Relaxed crystal structures

Cu2O2(SeO4) (P42/mcm), relaxed in r2SCAN+rVV10:
{"group": "P4_2/mcm", "cell": {"a": 4.784, "c": 9.348}, "sites": [["Cu", "4f", 0, 0.5, 0], ["Se", "2b", 0, 0, 0.25], ["O", "4i", 0.3272, 0.3272, 0], ["O", "8o", 0.2012, 0.2012, 0.3508]]}

Cu2O2(SeO4) (C2/c), relaxed in r2SCAN+rVV10:
{"group": "C2/c", "cell": {"a": 14.224, "b": 3.703, "c": 8.296, "beta": 102.09}, "sites": [["Cu", "8f", 0.1684, 0.7209, 0.2644], ["Se", "4e", 0, 0.258, 0.25], ["O", "8f", 0.0772, 0.5093, 0.3822], ["O", "8f", 0.0682, 1.0276, 0.1473], ["O", "8f", 0.2528, 0.3933, 0.3567]]}

Cu2(SeO4)F2 (Ccce), relaxed in r2SCAN+rVV10:
{"group": "Ccce", "origin": 2, "cell": {"a": 4.155, "b": 14.491, "c": 7.404}, "sites": [["Cu", "8f", 0, 0.5928, 0.25], ["Se", "4a", 0, 0.25, 0.25], ["O", "16i", 0.2293, 0.1811, 0.1266], ["F", "8h", 0.25, 0, 0.1409]]}

Cu2O(SeO4) (C2/m), relaxed in r2SCAN+rVV10:
{"group": "C2/m", "cell": {"a": 9.388, "b": 6.35, "c": 7.774, "beta": 121.25}, "sites": [["Cu", "4e", 0.25, 0.25, 0], ["Cu", "4i", 0.0642, 0, 0.2102], ["Se", "4i", 0.0969, 0.5, 0.317], ["O", "4i", 0.1523, 0, 0.0262], ["O", "4i", 0.2132, 0.5, 0.5629], ["O", "4i", 0.1964, 0.5, 0.1963], ["O", "8j", 0.9746, 0.2873, 0.2556]]}

Cu2O2(SeO4) (C2/m), relaxed in r2SCAN+rVV10:
{"group": "C2/m", "cell": {"a": 9.807, "b": 6.322, "c": 8.258, "beta": 120.62}, "sites": [["Cu", "4e", 0.25, 0.25, 0], ["Cu", "4i", 0.1328, 0, 0.1992], ["Se", "4i", 0.1198, 0.5, 0.2856], ["O", "4i", 0.8739, 0, 0.0434], ["O", "4i", 0.2121, 0.5, 0.5135], ["O", "4i", 0.9271, 0.5, 0.1958], ["O", "8j", 0.1713, 0.2975, 0.1976], ["O", "4i", 0.9738, 0, 0.4162]]}

Cu2O2(SeO4) (P-1), relaxed in r2SCAN+rVV10:
{"group": "P-1", "cell": {"a": 5.501, "b": 5.804, "c": 30.494, "alpha": 88.49, "beta": 86.94, "gamma": 67.96}, "sites": [["Cu", "2i", 0.7828, 0.2537, 0.109], ["Cu", "2i", 0.2891, 0.7576, 0.1087], ["Cu", "2i", 0.7825, 0.6997, 0.1545], ["Cu", "2i", 0.7897, 0.8127, 0.0635], ["Cu", "2i", 0.3562, 0.7646, 0.3276], ["Cu", "2i", 0.8552, 0.2601, 0.3277], ["Cu", "2i", 0.3661, 0.1952, 0.371], ["Cu", "2i", 0.3619, 0.3214, 0.2813], ["Se", "2i", 0.2385, 0.2044, 0.178], ["Se", "2i", 0.3326, 0.3082, 0.0398], ["Se", "2i", 0.8141, 0.7112, 0.3963], ["Se", "2i", 0.9016, 0.814, 0.2579], ["O", "2i", 0.915, 0.9048, 0.1149], ["O", "2i", 0.6622, 0.6026, 0.1029], ["O", "2i", 0.26, 0.1924, 0.2314], ["O", "2i", 0.3117, 0.3174, 0.9864], ["O", "2i", 0.3883, 0.3645, 0.1513], ["O", "2i", 0.1843, 0.1478, 0.0669], ["O", "2i", 0.3572, 0.9093, 0.1621], ["O", "2i", 0.9173, 0.3269, 0.1677], ["O", "2i", 0.654, 0.1865, 0.0501], ["O", "2i", 0.2153, 0.6036, 0.0556], ["O", "2i", 0.4794, 0.4148, 0.3343], ["O", "2i", 0.2287, 0.1125, 0.3201], ["O", "2i", 0.8496, 0.7237, 0.4478], ["O", "2i", 0.8874, 0.8277, 0.2043], ["O", "2i", 0.9468, 0.8687, 0.364], ["O", "2i", 0.7491, 0.652, 0.283], ["O", "2i", 0.9304, 0.4131, 0.3801], ["O", "2i", 0.4866, 0.8305, 0.3857], ["O", "2i", 0.2223, 0.6916, 0.269], ["O", "2i", 0.7837, 0.1091, 0.2741], ["O", "2i", 0.4866, 0.3087, 0.429], ["O", "2i", 0.393, 0.4103, 0.4635], ["O", "2i", 0.0819, 0.1028, 0.4605], ["O", "2i", 0.2544, -0.0637, 0.4778]]}

Cu2O2(SeO4) (P2/c), relaxed in r2SCAN+rVV10:
{"group": "P2/c", "cell": {"a": 4.668, "b": 4.662, "c": 10.194, "beta": 79.9}, "sites": [["Cu", "2c", 0, 0.5, 0], ["Cu", "2d", 0.5, 0, 0], ["Se", "2e", 0, 0.096, 0.25], ["O", "4g", 0.3885, 0.3986, 0.026], ["O", "4g", 0.8177, 0.2862, 0.1552], ["O", "4g", 0.2238, 0.8792, 0.153]]}

Cu2O(SeO3) (P213), relaxed in r2SCAN+rVV10:
{"group": "P2_13", "cell": {"a": 8.866}, "sites": [["Cu", "4a", 0.886, 0.886, 0.886], ["Cu", "12b", 0.1338, 0.1244, 0.8744], ["Se", "4a", 0.4603, 0.4603, 0.4603], ["Se", "4a", 0.2138, 0.2138, 0.2138], ["O", "4a", 0.0112, 0.0112, 0.0112], ["O", "4a", 0.7625, 0.7625, 0.7625], ["O", "12b", 0.2681, 0.4835, 0.4681], ["O", "12b", 0.274, 0.187, 0.0327]]}

Cu2O2(SeO4) (P-1), relaxed in r2SCAN+rVV10:
{"group": "P-1", "cell": {"a": 5.176, "b": 5.935, "c": 8.118, "alpha": 100.02, "beta": 101.41, "gamma": 66.69}, "sites": [["Cu", "1c", 0, 0.5, 0], ["Cu", "1d", 0.5, 0, 0], ["Cu", "2i", 1.099, -0.0554, 0.1705], ["Se", "2i", 0.6112, 0.4861, 0.2787], ["O", "2i", 0.1086, 0.1652, 0.0299], ["O", "2i", 0.6719, 0.6156, 0.1251], ["O", "2i", 0.6458, 0.1908, 0.2015], ["O", "2i", 0.2472, 0.6369, 0.2645], ["O", "2i", 0.2624, 0.1079, 0.3704], ["O", "2i", 0.1978, 0.1004, 0.507]]}

Cu2O2(SeO4) (C2), relaxed in r2SCAN+rVV10:
{"group": "C2", "cell": {"a": 16.137, "b": 3.627, "c": 5.9, "beta": 145.06}, "sites": [["Cu", "4c", 0.1863, 0.255, 1.0082], ["Se", "2a", 0, 0.0077, 0], ["O", "4c", 0.016, 0.2613, 0.797], ["O", "4c", 0.1523, 0.7847, 0.3641], ["O", "4c", 0.3248, 0.2574, 0.0959]]}

Cu2O2(SeO4) (P-1), relaxed in r2SCAN+rVV10:
{"group": "P-1", "cell": {"a": 5.776, "b": 5.48, "c": 15.421, "alpha": 96.08, "beta": 91.74, "gamma": 67.77}, "sites": [["Cu", "2i", 0.2514, 0.8866, 0.2183], ["Cu", "2i", 0.7485, 0.3775, 0.2185], ["Cu", "2i", 0.1884, 0.4214, 0.3057], ["Cu", "2i", 0.3097, 0.3483, 0.1258], ["Se", "2i", 0.7032, 0.904, 0.3537], ["Se", "2i", 0.8051, 0.8634, 0.0791], ["O", "2i", 0.398, 0.5161, 0.2316], ["O", "2i", 0.0979, 0.2538, 0.2035], ["O", "2i", 0.7354, 0.9973, 0.4534], ["O", "2i", 0.8206, 0.7985, 0.9728], ["O", "2i", 0.849, 0.0032, 0.2829], ["O", "2i", 0.6412, 0.7341, 0.1293], ["O", "2i", 0.821, 0.5649, 0.3352], ["O", "2i", 0.3987, 0.0022, 0.3263], ["O", "2i", 0.1019, 0.7618, 0.1109], ["O", "2i", 0.682, 0.1955, 0.1], ["O", "2i", 0.2947, 0.5742, 0.4117], ["O", "2i", 0.2358, 0.5105, 0.4785]]}

Cu2O2(SeO4) (P-1), relaxed in r2SCAN+rVV10:
{"group": "P-1", "cell": {"a": 4.965, "b": 7.027, "c": 7.041, "alpha": 113.82, "beta": 101.57, "gamma": 104.7}, "sites": [["Cu", "2i", 0.1109, 0.0433, 0.2238], ["Cu", "2i", 0.3408, 0.754, 0.8842], ["Se", "2i", 0.3428, 0.6107, 0.3065], ["O", "2i", 0.0812, 0.3971, 0.2892], ["O", "2i", 0.0793, 0.9946, 0.5795], ["O", "2i", 0.214, 0.7246, 0.1663], ["O", "2i", 0.2587, 0.0334, 0.9883], ["O", "2i", 0.3968, 0.4696, 0.7736], ["O", "2i", 0.4839, 0.7949, 0.5757]]}

Cu2O2(SeO4) (P-1), relaxed in r2SCAN+U:
{"group": "P-1", "cell": {"a": 5.056, "b": 6.986, "c": 7.336, "alpha": 113.77, "beta": 104.36, "gamma": 102.67}, "sites": [["Cu", "2i", 0.1243, 0.061, 0.2202], ["Cu", "2i", 0.3478, 0.7558, 0.8904], ["Se", "2i", 0.3359, 0.6106, 0.3049], ["O", "2i", 0.0791, 0.3993, 0.2835], ["O", "2i", 0.0682, 0.982, 0.5691], ["O", "2i", 0.204, 0.7273, 0.1693], ["O", "2i", 0.2571, 0.0311, 0.9831], ["O", "2i", 0.4093, 0.4706, 0.7704], ["O", "2i", 0.4807, 0.7937, 0.5665]]}

Cu2O2(SeO4) (P-1), relaxed in r2SCAN+U:
{"group": "P-1", "cell": {"a": 5.695, "b": 5.721, "c": 30.826, "alpha": 88.21, "beta": 88.18, "gamma": 67.68}, "sites": [["Cu", "2i", 0.7698, 0.2693, 0.1088], ["Cu", "2i", 0.2708, 0.7654, 0.1087], ["Cu", "2i", 0.7402, 0.7358, 0.1542], ["Cu", "2i", 0.8031, 0.8017, 0.0633], ["Cu", "2i", 0.3086, 0.8025, 0.3271], ["Cu", "2i", 0.8142, 0.3006, 0.3272], ["Cu", "2i", 0.2817, 0.2617, 0.3704], ["Cu", "2i", 0.3462, 0.3431, 0.2804], ["Se", "2i", 0.2258, 0.2214, 0.1775], ["Se", "2i", 0.3167, 0.3147, 0.0397], ["Se", "2i", 0.7745, 0.7622, 0.3942], ["Se", "2i", 0.8546, 0.8477, 0.2575], ["O", "2i", 0.9101, 0.9104, 0.1144], ["O", "2i", 0.6321, 0.6282, 0.1032], ["O", "2i", 0.233, 0.2232, 0.2305], ["O", "2i", 0.3139, 0.3134, 0.9867], ["O", "2i", 0.3786, 0.3753, 0.1516], ["O", "2i", 0.1622, 0.1615, 0.0652], ["O", "2i", 0.3433, 0.9182, 0.1638], ["O", "2i", 0.9203, 0.3407, 0.1643], ["O", "2i", 0.6215, 0.1963, 0.0534], ["O", "2i", 0.199, 0.6181, 0.0534], ["O", "2i", 0.4519, 0.4424, 0.3334], ["O", "2i", 0.1747, 0.1614, 0.3194], ["O", "2i", 0.8135, 0.7972, 0.4443], ["O", "2i", 0.8545, 0.8514, 0.2044], ["O", "2i", 0.911, 0.9015, 0.3601], ["O", "2i", 0.6996, 0.6907, 0.2815], ["O", "2i", 0.887, 0.4515, 0.3822], ["O", "2i", 0.4608, 0.8751, 0.3829], ["O", "2i", 0.1601, 0.7291, 0.271], ["O", "2i", 0.7376, 0.1503, 0.2717], ["O", "2i", 0.3837, 0.3624, 0.4284], ["O", "2i", 0.2963, 0.2908, 0.4602], ["O", "2i", 0.8049, 0.285, 0.4863], ["O", "2i", 0.3045, 0.7997, 0.4877]]}
